Relaxed structures: amorphous Ni28Fe27Co23B22

A learned potential made each cell by melting and quenching, and DFT then relaxed it at 0 K.

A cell of the glass, with its volume free (B22Co22Fe27Ni28), relaxed in r2SCAN:
99
Lattice="9.9347 0 0 0 9.9347 0 0 0 9.9347" pbc="T T T"
B 2.35 8.651 0.073
B 6.996 2.344 0.23
Co 5.959 9.155 0.153
Ni 3.955 7.49 0.471
Fe 8.395 8.912 0.57
Fe 6.637 7.022 0.655
Co 3.633 3.132 0.808
B 1.84 4.093 0.85
Co 2.979 0.572 0.974
Fe 0.715 9.651 0.994
Fe 1.009 2.21 1.051
Fe 5.105 5.433 1.488
Co 8.447 2.892 1.592
Ni 0.409 7.193 1.562
B 9.15 0.837 1.741
Co 2.606 5.7 1.726
Co 5.975 3.22 1.816
Fe 6.921 0.795 1.85
Fe 0.095 4.807 1.876
B 8.396 7.097 1.867
Ni 7.572 5.225 2.047
Ni 2.386 8.319 2.133
Ni 4.759 9.063 2.22
B 4.113 7.111 2.438
B 4.091 4.056 2.516
Fe 4.329 1.612 2.662
Ni 7.094 8.452 2.731
B 0.233 2.829 2.943
Co 2.187 3.419 2.889
Ni 1.321 0.936 3.056
Fe 9.412 8.822 3.117
B 3.114 9.85 3.248
Ni 8.822 1.443 3.547
Fe 1.254 6.459 3.717
Ni 8.593 3.889 3.784
Co 3.628 5.647 3.838
Fe 6.653 2.242 3.921
B 0.677 4.311 3.895
Co 5.683 7.073 3.892
B 7.389 0.125 4.029
Fe 6.128 4.822 3.952
Fe 8.153 6.444 3.963
Co 3.528 8.033 4.205
Ni 4.288 3.327 4.286
Fe 5.287 9.734 4.484
Fe 1.498 8.958 4.564
Co 3.07 1.171 4.857
Fe 0.736 2.339 5.048
B 5.066 1.754 5.215
Ni 9.372 0.096 5.277
Co 2.21 4.167 5.284
Ni 7.401 8.484 5.305
B 7.771 4.712 5.396
Ni 9.764 5.154 5.47
Fe 9.594 7.497 5.509
Ni 2.243 6.756 5.896
Ni 7.015 0.943 5.981
Ni 8.448 2.866 6.007
Fe 6.12 3.454 6.048
Ni 4.387 5.048 6.005
B 1.371 0.532 6.063
Co 4.683 7.544 6.097
B 3.89 2.86 6.152
Fe 6.738 6.291 6.306
Ni 3.037 9.324 6.561
B 8.345 9.574 6.924
Co 2.337 1.957 7.069
Ni 0.642 8.836 7.053
Fe 4.792 1.062 7.16
Ni 0.522 3.659 7.193
Co 6.034 9.003 7.23
Co 9.715 1.243 7.315
Fe 8.244 4.828 7.542
Co 2.455 4.933 7.462
B 4.069 6.205 7.534
Ni 0.327 6.261 7.551
Fe 8.146 7.792 8.015
B 8.844 2.868 8.063
Fe 5.718 4.926 8.096
Ni 6.861 2.638 8.159
Ni 4.189 3.161 8.155
Fe 2.628 7.512 8.209
Co 5.416 7.28 8.539
Co 7.31 0.395 8.597
B 9.292 9.594 8.556
B 7.128 6.178 8.707
Fe 1.496 0.467 8.826
Ni 3.927 9.479 8.867
Ni 1.953 3.188 9.026
B 3.298 1.573 9.07
Ni 0.49 8.025 9.251
Co 3.698 5.271 9.403
Ni 9.683 3.926 9.554
Fe 1.363 5.819 9.621
Fe 9.052 1.474 9.699
Ni 5.21 1.483 9.847
B 5.419 3.594 9.769
Co 7.275 4.396 9.838
Co 8.849 6.247 9.871

A cell of the glass, with its volume free (B22Co24Fe27Ni28), relaxed in r2SCAN:
101
Lattice="10.0193 0 0 0 10.0193 0 0 0 10.0193" pbc="T T T"
B 0.488 1.277 0.11
Ni 8.037 1.34 0.073
Fe 10.008 3.342 0.238
B 8.605 5.086 0.228
Fe 5.914 2.339 0.489
Ni 7.089 6.531 1.033
Ni 9.326 7.672 1.014
Ni 2.254 4.448 1.053
Co 1.842 6.799 1.103
Ni 4.293 6.166 1.188
B 8.709 9.746 1.213
Co 4.176 0.501 1.301
B 3.897 2.592 1.329
Fe 5.393 8.286 1.271
Ni 1.937 1.985 1.397
Ni 0.727 9.761 1.669
Co 5.256 4.06 1.821
Ni 7.744 4.261 1.779
B 7.549 8.364 1.815
Ni 6.725 0.321 1.864
Ni 10.016 5.331 1.892
Ni 9.34 1.641 2.08
Ni 2.924 8.585 2.083
B 1.276 3.994 2.781
B 4.733 9.499 2.94
Ni 0.691 7.711 3.029
Fe 4.999 1.767 3.139
Ni 3.219 3.447 3.102
B 4.208 5.255 3.067
Fe 6.09 5.993 3.114
Ni 7.221 2.496 3.19
Co 2.312 5.839 3.183
Fe 8.368 6.84 3.246
Ni 8.695 9.35 3.174
Fe 2.924 0.514 3.453
Ni 6.391 8.482 3.483
Co 1.195 2.04 3.683
Fe 9.477 3.513 3.714
Fe 4.213 7.435 3.68
B 6.676 0.602 3.853
Co 5.473 3.877 4.28
Co 0.162 5.745 4.32
Fe 0.732 9.775 4.292
Ni 7.726 4.771 4.391
Fe 8.702 1.323 4.616
Fe 1.773 4.099 5.017
Fe 2.063 7.401 5.031
Fe 4.896 9.958 5.017
Fe 3.902 5.299 5.182
Co 9.392 7.915 5.201
Co 3.536 2.246 5.293
Fe 7.402 9.392 5.343
Fe 6.459 6.805 5.427
Co 6.27 1.938 5.536
B 9.83 4.387 5.722
Co 2.652 9.836 5.769
Fe 0.893 1.9 6.032
Co 4.386 7.872 6.05
Co 8.559 3.005 6.222
B 4.852 3.478 6.232
B 0.913 8.859 6.21
Co 8.612 5.943 6.39
Fe 6.672 4.353 6.502
B 7.774 1.169 6.729
Fe 1.052 5.945 6.698
Ni 9.289 9.926 6.68
B 3.131 6.31 6.84
B 2.704 1.439 7.022
Co 6.095 0.027 7.172
Fe 3.007 4.016 7.209
Ni 7.555 8.126 7.3
Ni 4.962 5.721 7.441
Co 2.231 7.988 7.469
Co 0.583 3.841 7.571
B 6.964 6.121 7.626
Co 9.867 7.749 7.628
Ni 4.476 1.957 7.74
Co 1.321 0.165 7.807
Fe 3.862 9.656 7.841
B 5.201 3.797 7.96
B 4.022 7.405 8
Fe 9.47 1.859 8.232
Ni 6.905 2.399 8.153
B 7.852 0.239 8.289
Co 8.441 4.368 8.28
Ni 2.056 2.209 8.845
Fe 5.824 7.468 8.91
Fe 2.809 5.958 8.973
Ni 8.282 6.653 9.006
B 1.878 4.138 9.139
Co 5.557 0.216 9.435
Fe 6.327 4.792 9.432
Co 0.437 5.658 9.428
Ni 9.569 9.677 9.382
Co 1.146 8.03 9.468
Ni 3.974 3.705 9.566
B 3.867 1.658 9.726
Ni 3.624 8.135 9.801
Fe 2.303 0.026 9.921
B 7.86 3.332 9.934
Co 7.388 8.861 9.855

A cell of the glass, with its volume free (B22Co22Fe27Ni28), relaxed in r2SCAN:
99
Lattice="9.9427 0 0 0 9.9427 0 0 0 9.9427" pbc="T T T"
B 8.206 1.412 0.044
Co 0.233 1.093 0.055
Ni 2.575 8.534 0.068
B 3.937 6.982 0.358
Fe 9.44 5.053 0.47
B 0.77 3.02 0.744
Fe 5.065 8.695 0.82
Fe 4.825 1.397 0.882
Fe 0.254 8.79 0.975
Fe 2.505 0.734 1.086
B 6.85 1.614 1.131
Fe 7.709 8.02 1.056
B 5.556 6.632 1.175
Fe 5.828 3.675 1.252
Co 1.962 6.595 1.319
Co 3.905 5.131 1.364
Ni 7.4 5.684 1.472
Fe 8.575 3.035 1.581
Co 2.835 3.055 1.664
B 6.298 0.027 1.898
Ni 8.433 0.477 1.902
Fe 0.991 4.432 2.312
Fe 9.742 6.868 2.284
Ni 0.683 1.84 2.425
Fe 3.927 7.372 2.544
Ni 2.034 8.744 2.543
B 8.963 4.962 2.803
Ni 4.336 9.934 2.801
Ni 6.198 8.247 2.944
B 0.379 9.798 2.893
B 3.45 1.73 3.013
Ni 6.266 1.731 3.041
Ni 5.568 5.753 3.064
Co 7.239 4.026 3.283
B 1.798 6.922 3.314
Fe 4.687 3.547 3.442
Co 2.903 5.232 3.53
Fe 8.459 8.642 3.6
Co 7.796 6.357 3.844
Co 9.627 3.391 4.003
Ni 2.09 0.544 4.111
Ni 2.141 2.976 4.108
Co 9.398 0.881 4.349
Ni 0.534 5.802 4.402
Ni 0.762 8.313 4.578
Co 6.851 0.06 4.68
B 4.402 5.704 4.768
Co 3.166 7.375 4.758
Co 4.226 1.64 4.932
Co 7.602 2.528 4.944
Fe 5.749 7.325 5.021
Ni 4.455 9.296 4.976
B 9.092 7.165 5.113
Co 6.226 4.865 5.357
B 5.691 2.902 5.477
B 1.066 4.031 5.468
Fe 3.807 3.913 5.663
Fe 8.765 4.855 5.687
B 2.874 0.37 5.938
B 8.182 0.981 6.018
Ni 2.233 5.652 6.149
Co 8.706 8.958 6.099
Fe 0.743 0.26 6.284
Co 9.802 2.523 6.34
Ni 7.536 6.814 6.441
B 4.554 8.154 6.542
Fe 2.282 2.269 6.631
Ni 6.29 1.429 6.748
Ni 2.463 8.392 6.749
Fe 4.693 6.109 6.907
Fe 0.307 7.08 6.869
Ni 6.421 8.901 7.024
Ni 4.39 0.177 7.204
Fe 7.739 3.368 7.162
Ni 5.469 3.719 7.427
B 6.654 5.352 7.545
Fe 0.786 4.468 7.654
Ni 3.173 4.185 7.93
Fe 8.534 0.815 7.979
B 0.6 1.587 8.039
Ni 8.72 5.601 8.124
Fe 2.397 0.392 8.315
Co 8.402 8.114 8.443
Co 0.482 9.133 8.394
Fe 2.537 6.554 8.454
Co 4.39 8.054 8.495
Co 4.352 2.038 8.656
Ni 9.263 3.085 8.996
Fe 6.485 7.023 9.037
Co 6.672 2.311 9.131
Ni 2.018 2.506 9.215
Fe 4.85 5.327 9.221
Ni 7.126 4.525 9.358
Co 0.445 6.914 9.407
B 4.215 9.935 9.36
Ni 6.645 9.858 9.453
B 8.663 9.619 9.808
B 3.742 3.583 9.883
Ni 1.849 4.696 9.923

A cell of the glass, with its volume free (B22Co24Fe27Ni28), relaxed in r2SCAN:
101
Lattice="9.9933 0 0 0 9.9933 0 0 0 9.9933" pbc="T T T"
Ni 7.44 7.203 0.035
B 3.184 2.97 0.341
Ni 1.418 6.618 0.308
Fe 3.956 0.58 0.373
Fe 8.049 9.544 0.472
Fe 9.089 5.288 0.56
Ni 1.534 1.663 0.8
Co 5.334 6.793 1.034
B 6.096 3.033 1.114
B 3.332 6.211 1.162
Fe 5.756 9.133 1.278
Fe 3.413 8.262 1.555
B 2.306 0.06 1.7
B 0.931 5.265 1.736
Co 0.338 9.432 1.687
Ni 6.497 1.245 1.774
Ni 9.041 1.411 1.793
Ni 4.311 2.433 1.865
Co 7.894 3.56 1.863
Co 2.871 4.399 1.892
B 7.268 7.833 1.914
Ni 5.305 4.587 2.013
Co 9.3 7.357 1.996
Co 0.45 3.338 2.164
Co 7.24 5.902 2.313
Fe 1.632 7.002 2.689
Ni 3.996 0.209 2.845
Co 1.72 1.542 3.087
Ni 3.94 6.327 3.137
Ni 7.964 9.293 3.119
Co 9.478 5.198 3.195
Co 5.751 7.916 3.32
B 7.682 1.366 3.353
Ni 6.154 2.865 3.631
B 4.067 4.259 3.635
Co 1.91 9.182 3.629
B 3.75 8.301 3.691
B 9.849 8.565 3.67
B 7.657 4.577 3.881
Co 5.915 0.379 4.033
Co 8.746 2.903 4.042
Fe 1.845 4.686 3.978
Fe 9.793 0.697 4.108
Ni 3.585 2.34 4.099
Fe 7.938 6.966 4.345
Fe 5.824 5.307 4.407
Fe 0.4 6.815 4.686
B 6.819 8.765 4.83
B 3.689 5.607 5.007
B 1.705 0.825 5.093
Ni 0.905 2.761 5.117
Ni 2.798 7.329 5.172
Fe 3.646 9.862 5.361
Fe 7.674 1.139 5.521
Fe 5.367 7.331 5.609
Fe 9.33 4.737 5.651
Fe 0.996 8.841 5.732
Co 8.666 8.929 5.659
Ni 5.238 1.761 5.752
Fe 7.037 3.589 5.754
Fe 4.197 3.872 5.756
B 8.984 2.723 6.257
Fe 1.685 5.167 6.349
Co 2.79 1.961 6.392
Co 6.091 9.549 6.529
Ni 7.189 5.848 6.561
Fe 0.042 0.897 6.665
Co 9.447 6.892 6.818
Ni 3.841 5.982 7.072
Co 3.998 8.36 7.154
B 4.511 2.616 7.442
Ni 0.606 3.139 7.526
Co 2.055 9.837 7.505
Ni 6.598 2.068 7.641
Fe 7.521 7.965 7.572
B 9.948 8.938 7.614
Ni 5.61 4.303 7.671
Ni 1.649 7.454 7.754
Co 4.479 0.682 7.874
Co 3.025 3.904 8.022
Fe 8.217 4.076 7.999
Ni 7.92 0.184 8.106
B 8.806 2.043 8.051
Fe 0.284 5.373 8.369
B 8.197 6.091 8.522
Fe 5.734 6.494 8.472
B 2.39 5.755 8.616
Fe 2.352 1.775 8.687
B 3.537 9.214 8.905
Ni 5.653 8.852 8.966
Ni 0.025 0.518 9.16
Ni 9.588 7.848 9.211
Ni 3.571 7.25 9.32
B 6.109 0.756 9.432
Ni 4.986 2.615 9.447
Co 7.504 2.141 9.803
Ni 9.646 2.933 9.8
Co 4.171 4.949 9.776
Fe 6.714 4.722 9.917
Co 1.837 9.085 9.879
Fe 1.565 4.151 9.952
